Relaxed point defects in Pd6B (C2/c)

Each is one defect in a periodic cell, named by the atoms that it adds and removes. Nearby atoms may have rearranged, and its site needn't be the most stable one. Unless it was free, the lattice is the bulk crystal's, which may come from another functional.

One interstitial H atom (B6HPd36), relaxed in r2SCAN with the lattice free:
43
Lattice="7.4251 4.2832 0.0087 -7.4231 -12.853 -0.0085 -8.275 0.002 -9.3237" pbc="T T T"
Pd -12.776 -10.691 -8.188
Pd -10.318 -9.313 -8.211
Pd -7.893 -7.873 -8.186
Pd -10.309 -6.401 -8.196
Pd -7.823 -5.054 -8.204
Pd -5.413 -3.575 -8.192
Pd -7.834 -2.123 -8.194
Pd -5.362 -0.752 -8.194
Pd -2.932 0.698 -8.19
B -6.202 -7.875 -7.005
B -3.729 -3.583 -7.004
B -1.231 0.668 -7.02
Pd -9.528 -10.674 -5.886
Pd -11.943 -12.156 -5.826
Pd -7.04 -9.321 -5.817
Pd -9.471 -7.848 -5.823
Pd -7.043 -6.407 -5.816
Pd -4.575 -5.029 -5.82
Pd -6.987 -3.58 -5.823
Pd -4.571 -2.118 -5.815
Pd -2.09 -0.751 -5.815
H -9.482 -10.715 -4.09
Pd -6.185 -7.828 -3.536
Pd -3.762 -6.465 -3.515
Pd -1.258 -4.931 -3.508
Pd -3.711 -3.533 -3.531
Pd -1.22 -2.157 -3.528
Pd 1.212 -0.718 -3.527
Pd -1.175 0.696 -3.511
Pd 1.258 2.123 -3.523
Pd 3.679 3.569 -3.522
B -6.982 -9.28 -2.315
B -4.549 -4.953 -2.311
B -2.087 -0.729 -2.309
Pd -2.899 -7.819 -1.152
Pd -5.303 -9.273 -1.149
Pd -0.433 -6.453 -1.146
Pd -2.854 -4.996 -1.149
Pd -0.419 -3.538 -1.144
Pd 2.04 -2.164 -1.147
Pd -0.379 -0.718 -1.147
Pd 2.029 0.761 -1.132
Pd 4.513 2.093 -1.137

One interstitial N atom (B10NPd60), relaxed in r2SCAN with the lattice free:
71
Lattice="-0.0006 -8.5825 -0.0094 -0.8473 12.8635 -9.3281 11.5311 -0.0095 -9.3289" pbc="T T T"
B 10.346 9.175 -16.449
Pd 9.416 2.186 -15.372
Pd 9.476 5.023 -15.168
Pd 6.962 6.446 -15.155
Pd 9.454 7.83 -15.171
Pd 7.011 9.257 -15.155
Pd 6.94 12.126 -15.154
N 9.439 2.163 -13.474
Pd 10.322 -2.152 -12.872
Pd 7.796 5.016 -12.859
Pd 5.353 6.403 -12.859
Pd 7.786 7.839 -12.859
Pd 5.301 9.302 -12.867
Pd 10.412 0.648 -12.843
Pd 7.654 2.073 -12.818
Pd 5.267 3.574 -12.842
Pd 10.303 3.723 -12.803
B 2.062 12.169 -11.652
B 9.415 -0.796 -11.599
B 6.901 3.669 -11.586
B 4.504 7.849 -11.645
Pd 11.106 -6.479 -10.501
Pd 11.13 -3.548 -10.485
Pd 8.594 -2.239 -10.474
Pd 6.203 -0.7 -10.485
Pd 11.161 -0.743 -10.497
Pd 8.618 0.735 -10.504
Pd 6.117 2.126 -10.463
Pd 3.719 3.576 -10.456
Pd 8.653 3.557 -10.491
Pd 1.195 5.028 -10.481
Pd 3.67 6.392 -10.467
Pd 3.694 9.328 -10.468
Pd 1.22 10.693 -10.478
Pd 6.107 5.084 -10.424
Pd 1.324 7.864 -10.446
Pd 9.469 -0.737 -8.262
Pd 9.492 -6.425 -8.22
Pd 7.014 -5.047 -8.199
Pd 9.454 -3.616 -8.24
Pd 7.024 -2.123 -8.176
Pd 4.548 -0.764 -8.194
Pd 2.027 0.695 -8.19
Pd 6.958 0.711 -8.204
Pd 4.539 2.161 -8.179
Pd 2.06 3.519 -8.186
Pd -0.461 4.956 -8.202
Pd 4.479 4.984 -8.166
Pd 2.086 6.433 -8.175
Pd -0.374 7.747 -8.244
Pd -0.397 10.728 -8.239
B 8.64 -7.882 -7.031
B 6.167 -3.599 -7.005
B 3.711 0.687 -6.998
B 1.229 4.975 -7.003
Pd 0.435 0.694 -5.853
Pd 5.335 -5.057 -5.819
Pd 2.905 -3.599 -5.805
Pd 5.336 -2.131 -5.808
Pd 2.869 -0.767 -5.819
Pd 5.386 0.702 -5.801
Pd 2.859 2.155 -5.811
Pd 0.385 3.53 -5.812
Pd 0.387 6.443 -5.81
Pd 3.724 -7.829 -3.535
Pd 3.679 -5.009 -3.535
Pd 1.27 -3.535 -3.514
Pd 3.726 -2.171 -3.524
Pd 1.241 -0.734 -3.55
Pd 1.266 2.13 -3.522
B 0.53 -5.001 -2.266

One interstitial O atom (B10OPd60), relaxed in r2SCAN with the lattice free:
71
Lattice="0.0008 -8.5939 -0.0128 -0.8455 12.877 -9.3245 11.536 25.7668 -9.2974" pbc="T T T"
B 10.337 34.976 -16.422
Pd 9.421 27.961 -15.431
Pd 6.974 23.635 -15.135
Pd 9.465 25.023 -15.149
Pd 7.026 26.463 -15.129
Pd 6.946 29.318 -15.124
Pd 9.485 30.801 -15.128
O 9.433 27.945 -13.453
Pd 5.282 17.896 -12.853
Pd 7.579 19.254 -12.765
Pd 5.243 20.774 -12.818
Pd 7.803 22.2 -12.833
Pd 5.361 23.595 -12.833
Pd 10.345 23.616 -12.836
Pd 7.794 25.034 -12.836
Pd 10.451 26.364 -12.788
Pd 10.342 29.555 -12.741
B 2.076 12.187 -11.646
B 4.506 16.44 -11.626
B 6.892 20.837 -11.575
B 9.442 24.991 -11.576
Pd 1.241 10.701 -10.477
Pd 1.202 13.624 -10.464
Pd 6.208 16.479 -10.462
Pd 8.616 17.921 -10.498
Pd 11.115 19.285 -10.48
Pd 8.656 20.741 -10.485
Pd 8.603 23.54 -10.459
Pd 11.185 25.025 -10.454
Pd 3.725 12.173 -10.435
Pd 6.117 13.673 -10.419
Pd 3.673 14.987 -10.447
Pd 1.319 16.458 -10.433
Pd 3.694 17.922 -10.449
Pd 6.1 19.309 -10.42
Pd 11.151 22.233 -10.441
Pd -0.377 10.741 -8.255
Pd 9.45 13.55 -8.252
Pd 9.466 16.456 -8.271
Pd -0.46 4.964 -8.198
Pd 2.086 6.436 -8.171
Pd -0.379 7.756 -8.238
Pd 2.03 9.28 -8.177
Pd 4.538 10.758 -8.157
Pd 2.065 12.117 -8.167
Pd 7.016 12.129 -8.179
Pd 4.489 13.585 -8.15
Pd 7.031 15.055 -8.161
Pd 4.553 16.421 -8.167
Pd 6.962 17.894 -8.176
Pd 9.492 19.341 -8.195
B 1.226 4.975 -6.995
B 3.71 9.278 -6.983
B 6.182 13.582 -6.98
B 8.653 17.877 -6.997
Pd 0.431 0.69 -5.856
Pd 0.369 3.534 -5.807
Pd 2.911 4.984 -5.798
Pd 0.392 6.451 -5.809
Pd 5.341 6.459 -5.802
Pd 2.874 7.822 -5.807
Pd 5.39 9.299 -5.792
Pd 2.855 10.749 -5.798
Pd 5.343 12.123 -5.798
Pd 1.259 -0.741 -3.549
Pd 3.724 0.762 -3.526
Pd 1.259 2.127 -3.519
Pd 3.68 3.572 -3.523
Pd 1.298 5.06 -3.504
Pd 3.727 6.419 -3.514
B 0.521 3.597 -2.268

One interstitial C atom (B10CPd60), relaxed in r2SCAN with the lattice free:
71
Lattice="0 -8.5799 0 -0.8477 12.8699 -9.3114 11.5364 0 -9.2991" pbc="T T T"
C 10.277 6.452 -16.294
B 10.277 9.459 -16.294
Pd 9.41 2.222 -15.072
Pd 9.446 5.014 -15.108
Pd 6.929 6.442 -15.114
Pd 9.446 7.885 -15.108
Pd 7.005 9.286 -15.101
Pd 6.924 12.087 -15.077
Pd 10.312 -2.165 -12.793
Pd 10.3 0.761 -12.827
Pd 7.827 2.122 -12.809
Pd 5.296 3.589 -12.821
Pd 10.253 3.598 -12.816
Pd 7.823 5.047 -12.823
Pd 5.348 6.412 -12.829
Pd 7.773 7.868 -12.836
Pd 5.347 9.336 -12.831
B 9.45 -0.696 -11.643
B 6.987 3.597 -11.633
B 4.509 7.883 -11.645
Pd 11.091 -6.455 -10.484
Pd 8.618 -2.163 -10.453
Pd 6.195 -0.709 -10.463
Pd 11.149 -0.692 -10.46
Pd 8.612 0.758 -10.46
Pd 6.139 2.129 -10.462
Pd 3.722 3.589 -10.468
Pd 1.196 5.047 -10.466
Pd 6.147 5.05 -10.453
Pd 3.671 6.412 -10.461
Pd 1.245 7.868 -10.454
Pd 3.671 9.336 -10.458
Pd 1.191 10.702 -10.48
Pd 11.102 -3.529 -10.45
Pd 8.674 3.596 -10.437
Pd 9.458 -6.418 -8.164
Pd 7.004 -5.032 -8.176
Pd 9.441 -3.537 -8.163
Pd 7.004 -2.12 -8.174
Pd 4.528 -0.755 -8.18
Pd 9.456 -0.738 -8.176
Pd 2.013 0.706 -8.188
Pd 6.913 0.708 -8.206
Pd 4.541 2.172 -8.179
Pd 2.094 3.507 -8.212
Pd -0.427 5.014 -8.181
Pd 4.492 4.998 -8.183
Pd 2.089 6.442 -8.175
Pd -0.428 7.885 -8.181
Pd -0.391 10.802 -8.217
B 8.508 -7.948 -6.983
B 6.164 -3.583 -6.98
B 3.702 0.707 -6.997
B 1.358 4.922 -6.995
Pd 5.338 -5.045 -5.798
Pd 2.953 -3.582 -5.772
Pd 5.325 -2.118 -5.799
Pd 2.862 -0.742 -5.802
Pd 5.374 0.708 -5.795
Pd 0.425 0.753 -5.815
Pd 2.862 2.17 -5.803
Pd 0.41 3.552 -5.802
Pd 0.408 6.452 -5.814
Pd 3.719 -7.82 -3.525
Pd 3.671 -4.999 -3.515
Pd 1.254 -3.532 -3.518
Pd 3.727 -2.161 -3.516
Pd 1.192 -0.694 -3.54
Pd 1.248 2.127 -3.525
B 0.416 -4.986 -2.334
B 2.879 -0.692 -2.344

One interstitial Ni atom (B10NiPd60, net moment 1.9 μB), relaxed in r2SCAN with the lattice free:
71
Lattice="0 -8.5653 0 -0.8487 12.848 -9.3873 11.5919 0 -9.3788" pbc="T T T"
Ni 10.329 5.948 -16.431
B 10.329 9.243 -16.431
Pd 6.875 12.074 -15.272
Pd 9.462 2.102 -15.226
Pd 6.987 6.455 -15.245
Pd 9.441 7.853 -15.183
Pd 7.013 9.282 -15.237
Pd 9.22 4.707 -14.866
Pd 10.346 -2.203 -12.977
Pd 7.845 2.194 -12.964
Pd 10.355 0.739 -12.937
Pd 5.303 3.606 -12.94
Pd 5.345 6.452 -12.95
Pd 7.774 7.919 -12.944
Pd 5.365 9.359 -12.941
Pd 10.324 3.5 -12.807
Pd 7.74 5.141 -12.787
B 9.467 -0.734 -11.807
B 2.111 12.156 -11.771
B 6.955 3.59 -11.711
B 4.533 7.919 -11.741
Pd 11.184 -0.783 -10.667
Pd 1.327 5.141 -10.695
Pd 6.227 -0.695 -10.551
Pd 8.664 0.757 -10.605
Pd 8.681 3.638 -10.566
Pd 11.161 -6.485 -10.497
Pd 11.152 -3.544 -10.536
Pd 8.674 -2.119 -10.5
Pd 6.184 2.116 -10.539
Pd 3.764 3.606 -10.543
Pd 6.148 5.061 -10.501
Pd 3.722 6.452 -10.532
Pd 1.292 7.919 -10.538
Pd 3.702 9.359 -10.542
Pd 1.221 10.759 -10.518
Pd -0.154 4.707 -8.617
Pd 9.313 -6.332 -8.369
Pd 6.991 0.698 -8.266
Pd 4.6 2.182 -8.253
Pd -0.374 7.853 -8.299
Pd -0.395 10.668 -8.256
Pd 6.982 -4.975 -8.248
Pd 9.489 -3.546 -8.236
Pd 7.068 -2.091 -8.247
Pd 4.568 -0.717 -8.238
Pd 9.638 -0.645 -8.219
Pd 2.054 0.716 -8.245
Pd 2.192 3.509 -8.21
Pd 4.502 5.035 -8.237
Pd 2.079 6.455 -8.237
B 3.735 0.76 -7.055
B 1.264 4.984 -7.054
B 8.652 -7.864 -7.041
B 6.18 -3.523 -7.04
Pd 5.347 -5 -5.857
Pd 0.426 0.736 -5.859
Pd 5.413 0.752 -5.858
Pd 0.277 3.637 -5.876
Pd 2.924 -3.584 -5.829
Pd 5.315 -2.101 -5.842
Pd 2.933 -0.692 -5.847
Pd 2.847 2.192 -5.848
Pd 0.602 6.516 -5.726
Pd 3.767 -7.787 -3.594
Pd 3.731 -2.167 -3.556
Pd 1.242 2.164 -3.595
Pd 3.688 -4.978 -3.544
Pd 1.252 -3.525 -3.49
Pd 1.234 -0.645 -3.529
B 0.448 -5.017 -2.288
